Relaxed crystal structures

Pt(SO4)2 (C2/m), relaxed in r2SCAN+rVV10:
{"group": "C2/m", "cell": {"a": 9.608, "b": 6.564, "c": 4.546, "beta": 100.89}, "sites": [["Pt", "2a", 0, 0, 0], ["S", "4i", 0.1972, 0, 0.6567], ["O", "4i", 0.1746, 0, 0.3194], ["O", "4i", 0.3455, 0, 0.7639], ["O", "8j", 0.115, 0.1759, 0.765]]}

W3Si4O8S6 (P-62m), relaxed in r2SCAN+rVV10:
{"group": "P-62m", "cell": {"a": 5.364, "c": 13.432}, "sites": [["W", "3f", 0.3324, 0, 0], ["S", "2e", 0, 0, 0.119], ["S", "4h", "1/3", "2/3", 0.1178], ["Si", "4h", "1/3", "2/3", 0.38], ["O", "2d", "1/3", "2/3", 0.5], ["O", "6i", 0.4991, 0, 0.3423]]}

Al2W3(PO4)2S6 (P321), relaxed in r2SCAN+rVV10:
{"group": "P321", "cell": {"a": 5.413, "c": 13.406}, "sites": [["W", "3e", 0.3324, 0, 0], ["S", "2c", 0, 0, 0.1185], ["S", "2d", "1/3", "2/3", 0.1176], ["S", "2d", "1/3", "2/3", 0.8832], ["Al", "2d", "1/3", "2/3", 0.378], ["P", "2d", "1/3", "2/3", 0.6213], ["O", "2d", "1/3", "2/3", 0.5076], ["O", "6g", 0.5139, 0.4889, 0.3405]]}

Mg3WO2(OH)2S2 (P3m1), relaxed in r2SCAN+rVV10:
{"group": "P3m1", "cell": {"a": 3.088, "c": 16.387}, "sites": [["W", "1a", 0, 0, 0], ["S", "1b", "1/3", "2/3", 0.0972], ["S", "1b", "1/3", "2/3", 0.9028], ["H", "1a", 0, 0, 0.2323], ["O", "1a", 0, 0, 0.2907], ["Mg", "1c", "2/3", "1/3", 0.3533], ["O", "1b", "1/3", "2/3", 0.4269], ["Mg", "1a", 0, 0, 0.4999], ["O", "1c", "2/3", "1/3", 0.5729], ["Mg", "1b", "1/3", "2/3", 0.6465], ["O", "1a", 0, 0, 0.709], ["H", "1a", 0, 0, 0.7674]]}

W3Si4O8S6 (C2/m), relaxed in r2SCAN+rVV10:
{"group": "C2/m", "cell": {"a": 5.365, "b": 9.285, "c": 26.745, "beta": 90.53}, "sites": [["W", "4i", 0.1716, 0, 0.118], ["W", "8j", 0.1723, 0.3336, 0.118], ["S", "4i", 0.836, 0, 0.0586], ["S", "8j", 0.836, 0.3333, 0.0586], ["S", "4i", 0.8415, 0, 0.1778], ["S", "8j", 0.8415, 0.3333, 0.1772], ["Si", "8j", 0.8474, 0.3334, 0.309], ["Si", "8j", 0.8532, 0.3335, 0.4295], ["O", "8j", 0.8502, 0.3338, 0.3692], ["O", "4i", 0.3457, 0, 0.2899], ["O", "8j", 0.0969, 0.2504, 0.2901], ["O", "4i", 0.3449, 0, 0.4486], ["O", "8j", 0.1091, 0.255, 0.4483]]}

W3Si4O8S6 (P-1), relaxed in r2SCAN+rVV10:
{"group": "P-1", "cell": {"a": 5.364, "b": 5.362, "c": 26.73, "alpha": 88.09, "beta": 90.85, "gamma": 119.99}, "sites": [["W", "2i", 0.1647, 0.9795, 0.1182], ["W", "2i", 0.4989, 0.6466, 0.1182], ["W", "2i", 0.8318, 0.3124, 0.1182], ["S", "2i", 0.8325, 0.9898, 0.0586], ["S", "2i", 0.1659, 0.6564, 0.0587], ["S", "2i", 0.4992, 0.3231, 0.0587], ["S", "2i", 0.831, 0.9692, 0.178], ["S", "2i", 0.1644, 0.6359, 0.1774], ["S", "2i", 0.4977, 0.3026, 0.1774], ["O", "2i", 0.3288, 0.9496, 0.2904], ["O", "2i", 0.8295, 0.4491, 0.2901], ["O", "2i", 0.3301, 0.4503, 0.2904], ["Si", "2i", 0.1622, 0.6128, 0.3093], ["Si", "2i", 0.4963, 0.2799, 0.3093], ["O", "2i", 0.1598, 0.6016, 0.3696], ["O", "2i", 0.4972, 0.2703, 0.3696], ["Si", "2i", 0.1607, 0.592, 0.43], ["Si", "2i", 0.4945, 0.2589, 0.4298], ["O", "2i", 0.3273, 0.9224, 0.4488], ["O", "2i", 0.8273, 0.4219, 0.4492], ["O", "2i", 0.3276, 0.4223, 0.4488]]}

Mg3W3Si4O10S6F2 (Cm), relaxed in r2SCAN+rVV10:
{"group": "Cm", "cell": {"a": 5.356, "b": 9.277, "c": 15.725, "beta": 96.51}, "sites": [["W", "2a", 0.333, 0, 0], ["W", "4b", 0.3345, 0.3338, 0], ["S", "2a", 0.0348, 0, 0.1025], ["S", "4b", 0.0344, 0.3333, 0.1013], ["S", "2a", 0.9665, 0, 0.8975], ["S", "4b", 0.9669, 0.3333, 0.8987], ["O", "2a", 0.5925, 0, 0.2937], ["O", "4b", 0.3514, 0.2529, 0.2936], ["O", "2a", 0.4071, 0, 0.7063], ["O", "4b", 0.6506, 0.2522, 0.7063], ["Si", "4b", 0.1094, 0.3333, 0.3263], ["Si", "4b", 0.8918, 0.3333, 0.6736], ["O", "4b", 0.1442, 0.3332, 0.4311], ["O", "4b", 0.857, 0.3332, 0.5688], ["F", "2a", 0.1471, 0, 0.4392], ["F", "2a", 0.8541, 0, 0.5607], ["Mg", "2a", 0.5006, 0, 0.5], ["Mg", "4b", 0.5006, 0.3319, 0.5]]}

Mg3W3Si4O10S6F2 (P-1), relaxed in r2SCAN+rVV10:
{"group": "P-1", "cell": {"a": 5.355, "b": 5.355, "c": 31.142, "alpha": 89.7, "beta": 87.59, "gamma": 119.99}, "sites": [["W", "2i", 0.1311, 0.9794, 0.1015], ["W", "2i", 0.4654, 0.6466, 0.1015], ["W", "2i", 0.7983, 0.3122, 0.1015], ["S", "2i", 0.8159, 0.9898, 0.0504], ["S", "2i", 0.1493, 0.6564, 0.0504], ["S", "2i", 0.4826, 0.3231, 0.0504], ["S", "2i", 0.7805, 0.9689, 0.153], ["S", "2i", 0.114, 0.6357, 0.1525], ["S", "2i", 0.4473, 0.3024, 0.1525], ["O", "2i", 0.2413, 0.9495, 0.2491], ["O", "2i", 0.7473, 0.4435, 0.249], ["O", "2i", 0.2533, 0.4555, 0.249], ["Si", "2i", 0.0749, 0.6128, 0.2655], ["Si", "2i", 0.4083, 0.2795, 0.2655], ["O", "2i", 0.0566, 0.6019, 0.3181], ["O", "2i", 0.3902, 0.269, 0.3181], ["F", "2i", 0.7224, 0.9347, 0.3222], ["Mg", "2i", 0.0449, 0.9284, 0.3528], ["Mg", "2i", 0.377, 0.5923, 0.3527], ["Mg", "2i", 0.7131, 0.2647, 0.3527], ["F", "2i", 0.3677, 0.9222, 0.3832], ["O", "2i", 0.6992, 0.5873, 0.3874], ["O", "2i", 0.0338, 0.2555, 0.3873], ["Si", "2i", 0.6815, 0.5772, 0.44], ["Si", "2i", 0.0149, 0.2442, 0.4399], ["O", "2i", 0.8503, 0.9076, 0.4563], ["O", "2i", 0.3424, 0.4151, 0.4566], ["O", "2i", 0.8351, 0.3998, 0.4564]]}

Mg3W3Si4O10S6F2 (P1), relaxed in r2SCAN+rVV10:
{"group": "P1", "cell": {"a": 5.356, "b": 5.356, "c": 15.727, "alpha": 96.52, "beta": 86.74, "gamma": 120}, "sites": [["W", "1a", 0.3333, 0, 0], ["W", "1a", 0.6671, 0.6662, 0], ["W", "1a", -0.0005, 0.3324, 0], ["S", "1a", -0.0001, 0.0336, 0.1023], ["S", "1a", 0.3333, 0.7, 0.1013], ["S", "1a", 0.6666, 0.3666, 0.1014], ["S", "1a", 0, 0.9657, 0.8986], ["S", "1a", 0.3333, 0.6324, 0.8987], ["S", "1a", 0.6667, 0.2987, 0.8977], ["O", "1a", 0.4941, 0.0973, 0.2937], ["O", "1a", 0, 0.5914, 0.2936], ["O", "1a", 0.5059, 0.6032, 0.2936], ["Si", "1a", 0.3333, 0.7749, 0.3264], ["Si", "1a", 0.6667, 0.4416, 0.3264], ["O", "1a", 0.3331, 0.8096, 0.4311], ["O", "1a", 0.6667, 0.4767, 0.4311], ["F", "1a", 0.0001, 0.1459, 0.4393], ["Mg", "1a", 0.3334, 0.1661, 0.5], ["Mg", "1a", 0.6653, 0.8299, 0.5], ["Mg", "1a", 0.0014, 0.5023, 0.5], ["F", "1a", 0.6666, 0.1863, 0.5607], ["O", "1a", 0, 0.8555, 0.5688], ["O", "1a", 0.3336, 0.5226, 0.5688], ["Si", "1a", 0, 0.8906, 0.6736], ["Si", "1a", 0.3334, 0.5574, 0.6736], ["O", "1a", 0.1711, 0.2349, 0.7063], ["O", "1a", 0.6667, 0.7393, 0.7063], ["O", "1a", 0.1624, 0.7306, 0.7063]]}
